Relaxed point defects in Rb2InGaTe4 (I-42m)

Each is one defect in a periodic cell, named by the atoms that it adds and removes. Nearby atoms may have rearranged, and its site needn't be the most stable one. Unless it was free, the lattice is the bulk crystal's, which may come from another functional.

Ga in place of one Te atom (Ga7In6Rb12Te23, charge +3), relaxed in r2SCAN+rVV10:
48
Lattice="8.7839 -8.7839 0 8.7839 8.7839 0 4.3919 4.3919 10.8298" pbc="T T T"
Ga 4.453 4.426 0.025
Te 11.758 -2.929 1.686
Te 5.884 2.934 1.676
Te 14.687 2.964 1.698
Te 11.787 5.858 1.66
Te 15.899 -1.631 1.915
Te 7.352 -1.438 1.86
Te 10.275 1.448 1.925
Ga 17.008 1.315 2.173
Rb 8.869 -4.248 3.634
Rb 4.442 0.045 3.583
Ga 8.806 -0.011 3.589
Rb 13.083 0.098 3.603
Rb 8.918 4.263 3.588
In 4.55 4.505 3.552
In 13.236 4.483 3.648
Ga 8.009 7.779 4.371
Te 16.204 1.416 5.201
Te 10.308 -1.423 5.296
Te 7.367 1.481 5.274
Te 10.345 7.25 5.33
Te 11.785 2.967 5.485
Te 3.15 3.113 5.545
Te 6.045 6.025 5.47
Te 14.713 5.888 5.56
In 8.878 0.079 7.176
Rb 13.204 0.09 7.202
Rb 8.907 4.378 7.199
Ga 13.224 4.413 7.209
Rb 17.656 4.459 7.22
Rb 13.278 8.837 7.214
Ga 4.564 4.472 7.276
In 9.053 8.894 7.255
Te 6.024 2.933 8.901
Te 14.698 2.963 8.869
Te 11.767 5.876 8.879
Te 11.827 -2.872 8.951
Te 7.458 7.447 9.04
Te 16.179 7.359 9.045
Te 10.318 1.494 9.157
Te 10.4 10.377 9.266
In 12.676 12.517 10.42
Ga 8.79 0.049 10.726
Rb 13.27 0.1 10.789
Rb 8.887 4.449 10.785
In 13.226 4.411 10.793
Rb 17.423 4.49 10.816
Rb 13.297 8.614 10.817

Ga in place of one Te atom (Ga7In6Rb12Te23, charge -1), loosely relaxed in r2SCAN+rVV10:
48
Lattice="8.7839 -8.7839 0 8.7839 8.7839 0 4.3919 4.3919 10.8298" pbc="T T T"
Rb 8.822 -4.477 0.015
Ga 13.156 4.376 0.004
In 9.01 -8.368 0.232
Te 11.702 -2.902 1.614
Te 5.724 2.884 1.628
Te 14.645 2.971 1.697
Te 11.695 5.827 1.709
Te 7.284 -1.355 1.839
Te 7.391 7.201 1.805
Te 10.303 1.476 1.972
Ga 9.912 -6.953 2.787
Ga 9.253 8.281 3.428
In 13.171 -4.331 3.562
Rb 4.293 -0.054 3.632
Rb 13.361 -0.057 3.579
Ga 8.781 0.017 3.597
Rb 8.683 4.334 3.609
In 13.208 4.432 3.636
Rb 8.657 -4.022 3.658
Te 16.402 1.428 4.961
Te 11.639 -5.865 5.346
Te 10.279 -1.384 5.306
Te 7.277 1.413 5.287
Te 11.76 2.875 5.474
Te 10.364 6.955 5.527
Te 5.826 5.805 5.568
Te 14.62 5.869 5.625
In 8.862 8.772 7.051
Ga 13.092 -4.445 7.243
In 8.799 0.031 7.234
Rb 13.193 0.014 7.201
Rb 8.704 4.235 7.239
Rb 17.571 4.314 7.184
Ga 13.125 4.356 7.24
Rb 13.148 8.867 7.233
Te 11.654 -2.932 8.833
Te 14.619 2.936 8.918
Te 11.678 5.835 8.91
Te 16.088 -1.45 8.978
Te 5.752 2.977 8.955
Te 16.107 7.317 9.104
Te 10.227 10.202 9.105
Te 10.253 1.465 9.197
Ga 17.499 -0.018 10.736
Rb 8.647 4.406 10.787
Rb 17.669 4.391 10.818
In 13.227 4.486 10.819
Rb 13.154 8.788 10.812

Ga in place of one Te atom (Ga7In6Rb12Te23, charge +2, atomic moments summing to 0.6 μB), loosely relaxed in r2SCAN+rVV10:
48
Lattice="8.7839 -8.7839 0 8.7839 8.7839 0 4.3919 4.3919 10.8298" pbc="T T T"
Ga 4.475 4.452 0.032
Te 11.766 -2.91 1.689
Te 5.904 2.959 1.687
Te 14.688 2.952 1.691
Te 11.795 5.846 1.666
Te 7.358 -1.439 1.86
Te 10.288 1.466 1.932
Te 15.98 -1.572 1.985
Ga 17.056 1.229 2.149
Rb 8.877 -4.261 3.608
Rb 4.42 0.04 3.581
Ga 8.816 -0.007 3.586
Rb 13.12 0.082 3.612
Rb 8.921 4.301 3.6
In 4.546 4.516 3.581
In 13.252 4.464 3.643
Ga 7.985 7.722 4.46
Te 16.24 1.448 5.168
Te 10.308 -1.42 5.29
Te 7.369 1.473 5.266
Te 10.381 7.233 5.384
Te 3.079 3.048 5.475
Te 11.791 2.965 5.498
Te 14.713 5.889 5.565
Te 6.018 5.981 5.558
In 8.876 0.076 7.177
Rb 13.251 0.097 7.195
Ga 4.5 4.448 7.217
Rb 8.892 4.372 7.222
Ga 13.229 4.416 7.222
Rb 17.637 4.426 7.194
Rb 13.268 8.842 7.214
In 9.045 8.927 7.244
Te 11.746 -2.834 8.809
Te 5.982 2.935 8.862
Te 14.697 2.966 8.893
Te 11.773 5.877 8.898
Te 16.177 7.361 9.047
Te 7.472 7.46 9.068
Te 10.325 1.49 9.153
Te 19.188 1.624 9.259
In 12.588 12.563 10.341
Ga 8.808 0.036 10.742
Rb 13.265 0.043 10.784
In 13.233 4.425 10.809
Rb 8.855 4.453 10.788
Rb 17.462 4.491 10.821
Rb 13.306 8.679 10.828

Ga in place of one Rb atom (Ga7In6Rb11Te24, charge +2), relaxed in r2SCAN+rVV10:
48
Lattice="8.7839 -8.7839 0 8.7839 8.7839 0 4.3919 4.3919 10.8298" pbc="T T T"
Rb 13.318 -0.038 0.038
Rb 4.254 0.091 0.004
In 8.752 0.371 0.11
Te 6.325 -5.313 1.229
Te 5.887 2.892 1.645
Te 11.743 -2.965 1.655
Te 11.759 5.803 1.8
Te 7.401 7.32 1.846
Te 1.482 1.456 1.926
Te 7.241 -1.234 1.955
Te 10.459 1.509 2.003
Rb 8.92 -4.424 3.475
Rb 13.354 -0.163 3.649
Rb 4.323 0.024 3.634
In 4.455 4.396 3.56
Rb 8.726 4.38 3.599
In 13.448 4.437 3.62
Ga 8.857 8.73 3.582
Ga 9.118 -0.006 3.699
Te 10.402 -1.637 5.3
Te 7.442 1.293 5.264
Te 16.17 1.394 5.256
Te 11.839 2.805 5.342
Te 10.297 7.244 5.276
Te 2.995 2.874 5.429
Te 5.887 5.791 5.554
Te 14.731 5.651 5.825
In 8.753 -0.348 7.126
Rb 8.778 4.455 7.137
Rb 17.668 4.118 7.21
Ga 4.395 4.313 7.179
In 8.83 8.715 7.193
Rb 13.165 8.778 7.203
Rb 13.206 -0.135 7.338
Ga 13.053 4.146 7.297
Te 11.709 -3.013 8.842
Te 5.891 2.893 8.873
Te 11.69 5.837 8.851
Te 9.979 1.619 9.015
Te 16.078 -1.457 9.085
Te 16.094 7.202 9.159
Te 10.257 10.178 9.152
Te 14.128 2.553 9.408
Ga 11.922 1.396 10.81
In 4.465 4.441 10.781
Ga 8.762 8.719 10.793
Rb 13.185 8.87 10.82
Ga 17.396 8.871 10.759

Ga in place of one Rb atom (Ga7In6Rb11Te24, charge +1, atomic moments summing to 0.6 μB), relaxed in r2SCAN+rVV10:
48
Lattice="8.7839 -8.7839 0 8.7839 8.7839 0 4.3919 4.3919 10.8298" pbc="T T T"
Ga 8.117 -3.496 0.032
Rb 13.211 -0.017 0.018
In 8.844 0.202 0.006
Ga 13.12 4.395 0.002
Te 11.645 -3.004 1.601
Te 14.793 3.066 1.565
Te 5.852 2.926 1.661
Te 11.744 5.827 1.733
Te 7.333 -1.37 1.846
Te 7.356 7.314 1.847
Te 1.491 1.429 1.955
Te 10.343 1.489 1.996
Rb 8.82 -4.446 3.501
In 13.182 -4.356 3.56
Rb 13.267 -0.067 3.634
Rb 4.41 -0.028 3.625
Ga 8.923 -0.033 3.645
Rb 8.736 4.402 3.602
In 13.295 4.39 3.615
Ga 8.81 8.722 3.59
Te 10.319 -1.563 5.291
Te 7.4 1.379 5.297
Te 16.143 1.398 5.278
Te 10.266 7.266 5.288
Te 2.951 2.893 5.437
Te 11.779 2.872 5.45
Te 5.849 5.822 5.547
Te 14.693 5.784 5.637
In 8.856 -0.117 7.192
Rb 17.578 4.239 7.2
Ga 4.359 4.339 7.186
Ga 13.143 4.315 7.234
Rb 8.81 4.387 7.182
In 8.825 8.739 7.207
Rb 13.168 8.8 7.21
Rb 13.193 -0.064 7.355
Te 11.694 -2.991 8.873
Te 5.863 2.926 8.884
Te 11.714 5.865 8.877
Te 16.071 -1.474 9.074
Te 14.514 2.838 9.051
Te 16.134 7.293 9.111
Te 10.224 1.504 9.187
Te 10.239 10.209 9.165
In 13.228 -4.335 10.805
Rb 8.705 4.452 10.821
Ga 8.735 8.714 10.778
Rb 13.203 8.821 10.821

In in place of one Te atom (Ga6In7Rb12Te23, charge +1), relaxed in r2SCAN+rVV10:
48
Lattice="8.7839 -8.7839 0 8.7839 8.7839 0 4.3919 4.3919 10.8298" pbc="T T T"
Rb 13.178 0.03 0.017
Ga 4.344 4.34 0.034
Rb 8.819 4.398 0.012
Te 11.661 -2.983 1.694
Te 5.802 2.873 1.697
Te 14.695 2.963 1.692
Te 11.756 5.906 1.683
Te 7.353 -1.433 1.859
Te 7.57 7.563 1.888
In 1.176 1.16 2.029
Te 10.283 1.489 1.965
Ga 8.794 0.002 3.595
Rb 13.224 -0.011 3.597
In 4.39 4.387 3.598
Rb 8.767 4.433 3.598
In 13.246 4.458 3.612
Rb 8.715 -4.315 3.668
Rb 4.47 -0.069 3.67
Ga 8.707 8.692 4.006
Te 10.253 -1.456 5.281
Te 7.329 1.455 5.278
Te 2.869 2.858 5.4
Te 11.741 2.949 5.441
Te 16.047 1.47 5.485
Te 5.853 5.839 5.502
Te 10.255 7.25 5.5
Te 14.652 5.865 5.606
Ga 4.331 4.332 7.068
In 8.799 0.008 7.191
Rb 13.129 0.006 7.19
Rb 8.789 4.341 7.195
Ga 13.149 4.365 7.22
Rb 17.562 4.359 7.24
Rb 13.143 8.781 7.243
In 8.8 8.799 7.379
Te 11.644 -2.94 8.709
Te 5.838 2.869 8.719
Te 14.628 2.94 8.908
Te 11.721 5.848 8.905
Te 10.259 1.469 9.129
Te 16.138 7.346 9.127
Te 7.277 7.271 9.161
Te 10.25 10.245 9.281
In 13.338 -4.216 10.475
Ga 8.817 0.023 10.813
Rb 13.153 0.071 10.752
Rb 8.853 4.356 10.752
In 13.236 4.457 10.828

In in place of one Te atom (Ga6In7Rb12Te23, charge +3), relaxed in r2SCAN+rVV10:
48
Lattice="8.7839 -8.7839 0 8.7839 8.7839 0 4.3919 4.3919 10.8298" pbc="T T T"
Rb 13.031 0.105 0.001
Ga 4.432 4.399 0.065
Te 11.753 -2.921 1.696
Te 5.894 2.931 1.692
Te 14.711 2.96 1.69
Te 11.793 5.853 1.661
Te 15.92 -1.631 1.932
Te 7.354 -1.421 1.855
Te 10.278 1.46 1.92
In 17.351 1.296 2.158
Rb 8.833 -4.177 3.649
Rb 4.436 0.032 3.58
Ga 8.802 0.014 3.587
Rb 13.092 0.123 3.6
Rb 8.919 4.272 3.577
In 4.544 4.505 3.553
In 13.259 4.473 3.633
Ga 7.956 7.763 4.427
Te 16.191 1.426 5.249
Te 10.307 -1.392 5.291
Te 7.358 1.498 5.272
Te 10.329 7.27 5.318
Te 11.798 2.962 5.475
Te 3.126 3.12 5.537
Te 6.028 6.027 5.476
Te 14.703 5.897 5.565
In 8.87 0.099 7.178
Rb 13.18 0.093 7.211
Rb 8.898 4.378 7.197
Ga 13.217 4.415 7.206
Rb 17.659 4.479 7.22
Rb 13.275 8.808 7.203
In 9.037 8.9 7.243
Ga 4.545 4.455 7.281
Te 6.018 2.913 8.878
Te 14.7 2.975 8.866
Te 11.767 5.885 8.875
Te 11.829 -2.893 8.961
Te 7.461 7.454 9.047
Te 16.198 7.371 9.056
Te 10.318 1.513 9.152
Te 10.378 10.358 9.291
In 12.529 12.337 10.279
Ga 8.825 0.049 10.747
Rb 13.257 0.131 10.779
Rb 8.844 4.442 10.782
In 13.23 4.424 10.788
Rb 13.312 8.59 10.821

In in place of one Te atom (Ga6In7Rb12Te23, charge -1), loosely relaxed in r2SCAN+rVV10:
48
Lattice="8.7839 -8.7839 0 8.7839 8.7839 0 4.3919 4.3919 10.8298" pbc="T T T"
Ga 13.163 4.373 0.003
In 0.333 0.216 0.141
Te 11.662 -3.087 1.645
Te 5.903 2.899 1.635
Te 14.613 2.92 1.718
Te 11.753 5.881 1.687
Te 7.45 -1.503 1.839
Te 15.998 -1.416 1.801
Te 10.283 1.529 1.97
In 1.875 1.257 2.594
Ga 17.092 0.386 3.503
Rb 13.134 -0.091 3.604
Ga 8.818 0.004 3.593
In 4.483 4.391 3.572
In 13.208 4.439 3.635
Rb 8.726 4.565 3.575
Rb 8.684 -4.467 3.66
Rb 4.79 -0.157 3.664
Te 10.189 7.563 5.044
Te 10.202 -1.507 5.293
Te 7.408 1.492 5.301
Te 2.935 2.868 5.35
Te 11.667 2.961 5.464
Te 14.611 -2.939 5.574
Te 15.747 1.559 5.552
Te 14.652 5.83 5.642
In 17.551 0.06 7.108
Rb 13.02 -0.08 7.236
In 8.81 0.006 7.233
Ga 4.338 4.319 7.217
Ga 13.138 4.323 7.241
Rb 17.647 4.347 7.237
Rb 8.808 4.423 7.185
Rb 13.074 8.793 7.19
Te 5.846 2.884 8.818
Te 11.717 -3.027 8.908
Te 14.62 2.876 8.911
Te 11.733 5.834 8.915
Te 7.338 7.277 9.024
Te 18.994 1.433 9.138
Te 16.099 7.318 9.105
Te 10.257 1.453 9.188
Rb 13.189 -0.129 10.791
Rb 8.75 4.403 10.801
In 13.288 4.446 10.818
Rb 17.555 4.379 10.819
Ga 8.777 8.697 10.768
Rb 13.185 8.885 10.812

In in place of one Te atom (Ga6In7Rb12Te23, charge +2, atomic moments summing to 0.6 μB), relaxed in r2SCAN+rVV10:
48
Lattice="8.7839 -8.7839 0 8.7839 8.7839 0 4.3919 4.3919 10.8298" pbc="T T T"
In 17.686 0.122 0.321
Te 11.704 -2.951 1.644
Te 5.824 2.926 1.644
Te 14.688 2.967 1.625
Te 11.756 5.894 1.626
Te 7.385 -1.408 1.764
Te 7.146 7.131 1.753
Te 10.273 1.48 1.85
In 9.881 9.864 3.28
In 13.288 -4.272 3.535
Ga 8.809 0.019 3.524
Rb 13.075 0.093 3.505
Rb 8.858 4.283 3.507
In 13.252 4.459 3.544
Rb 8.73 -4.196 3.561
Rb 4.597 -0.068 3.569
Ga 7.631 7.63 4.274
Te 16.151 1.375 5.13
Te 10.167 7.351 5.137
Te 10.279 -1.415 5.231
Te 7.368 1.482 5.232
Te 11.753 2.969 5.401
Te 14.729 -2.836 5.519
Te 3.043 3.025 5.461
Te 14.682 5.883 5.524
Ga 13.182 4.395 7.136
Rb 13.111 0.043 7.174
In 8.859 0.068 7.157
Rb 8.821 4.329 7.174
Rb 17.659 4.495 7.207
In 8.898 8.879 7.234
Rb 13.28 8.867 7.208
Ga 4.267 4.264 7.516
Te 14.674 2.96 8.796
Te 11.734 5.886 8.787
Te 16.141 -1.424 9.014
Te 16.178 7.373 9.045
Te 11.769 -2.897 9.097
Te 10.299 1.512 9.109
Te 5.882 2.98 9.103
Te 10.315 10.293 9.167
Rb 13.24 0.104 10.745
Rb 8.874 4.452 10.746
In 13.24 4.461 10.697
Ga 8.83 0.042 10.757
Ga 17.568 0.006 10.778
Rb 17.485 4.453 10.774
Rb 13.225 8.71 10.773

In in place of one Rb atom (Ga6In7Rb11Te24, charge +2), relaxed in r2SCAN+rVV10:
48
Lattice="8.7839 -8.7839 0 8.7839 8.7839 0 4.3919 4.3919 10.8298" pbc="T T T"
In 7.631 -5.688 0.025
In 8.845 0.006 0.079
Ga 12.954 4.295 0.113
Te 9.84 -7.047 1.5
Te 11.613 -2.988 1.594
Te 5.816 2.986 1.65
Te 11.677 5.978 1.682
Te 16.03 -1.512 1.824
Te 14.303 2.797 1.877
Te 7.349 -1.373 2.013
Te 10.287 1.486 2.02
Rb 8.764 -4.264 3.532
In 13.194 -4.249 3.528
Ga 17.361 0.136 3.452
Rb 4.541 0.228 3.644
Rb 8.771 4.38 3.587
Rb 13.101 -0.129 3.671
Ga 8.85 0.019 3.732
In 13.079 4.723 3.769
Te 10.239 7.565 5.005
Te 16.019 1.548 5.209
Te 10.3 -1.511 5.385
Te 11.78 -5.751 5.487
Te 7.517 1.499 5.527
Te 11.774 2.992 5.519
Te 5.968 5.922 5.502
Te 14.663 5.991 5.645
In 17.587 0.094 7.096
Ga 4.671 4.299 7.056
Rb 17.468 4.305 7.148
Rb 8.962 4.592 7.127
Rb 13.066 8.818 7.216
Rb 13.257 0.013 7.306
Ga 13.222 4.408 7.288
In 8.989 -0.054 7.359
Te 11.643 -3.194 8.781
Te 6.05 2.853 8.816
Te 14.6 2.906 8.958
Te 11.763 5.85 8.969
Te 7.363 7.351 8.985
Te 19.024 1.483 9.115
Te 16.079 7.32 9.099
Te 10.618 1.066 9.63
In 13.149 12.829 10.661
Ga 17.521 0.004 10.758
Rb 17.442 4.32 10.8
Rb 8.876 4.421 10.789
Rb 13.171 8.713 10.826

In in place of one Rb atom (Ga6In7Rb11Te24, charge +1, atomic moments summing to 0.6 μB), relaxed in r2SCAN+rVV10:
48
Lattice="8.7839 -8.7839 0 8.7839 8.7839 0 4.3919 4.3919 10.8298" pbc="T T T"
Ga 13.089 -4.398 0.003
In 8.804 -0.012 0.009
Ga 13.124 4.337 0.007
Te 11.61 -2.959 1.648
Te 14.619 2.902 1.696
Te 5.795 2.96 1.682
Te 11.721 5.854 1.669
Te 10.132 -7.265 1.837
Te 7.311 -1.458 1.898
Te 7.285 7.286 1.873
Te 10.24 1.451 1.964
Rb 8.78 -4.317 3.576
In 13.164 -4.29 3.582
Ga 8.768 -0.03 3.633
Rb 13.149 -0.041 3.611
Ga 17.466 0.024 3.576
Rb 4.397 0.07 3.6
Rb 8.751 4.378 3.597
In 13.229 4.531 3.64
Te 10.182 7.381 5.242
Te 10.258 -1.473 5.318
Te 16.055 1.503 5.258
Te 7.365 1.451 5.363
Te 11.724 -5.797 5.499
Te 11.758 2.974 5.453
Te 14.662 -2.886 5.555
Te 14.662 5.929 5.589
In 17.503 0.041 7.199
Rb 13.171 0.067 7.209
Ga 4.462 4.375 7.168
Rb 8.84 4.411 7.197
Ga 13.19 4.397 7.221
Rb 17.548 4.361 7.188
Rb 13.094 8.799 7.215
In 8.889 0.021 7.255
Te 11.703 -3.006 8.92
Te 5.889 2.889 8.863
Te 14.611 2.928 8.904
Te 11.714 5.835 8.912
Te 15.99 -1.421 9.118
Te 16.118 7.326 9.085
Te 18.986 1.429 9.166
Te 10.42 1.336 9.323
In 12.707 -0.767 10.79
Rb 8.793 4.419 10.797
Rb 17.482 4.356 10.828
Rb 13.167 8.722 10.819
In 13.195 13.033 10.801
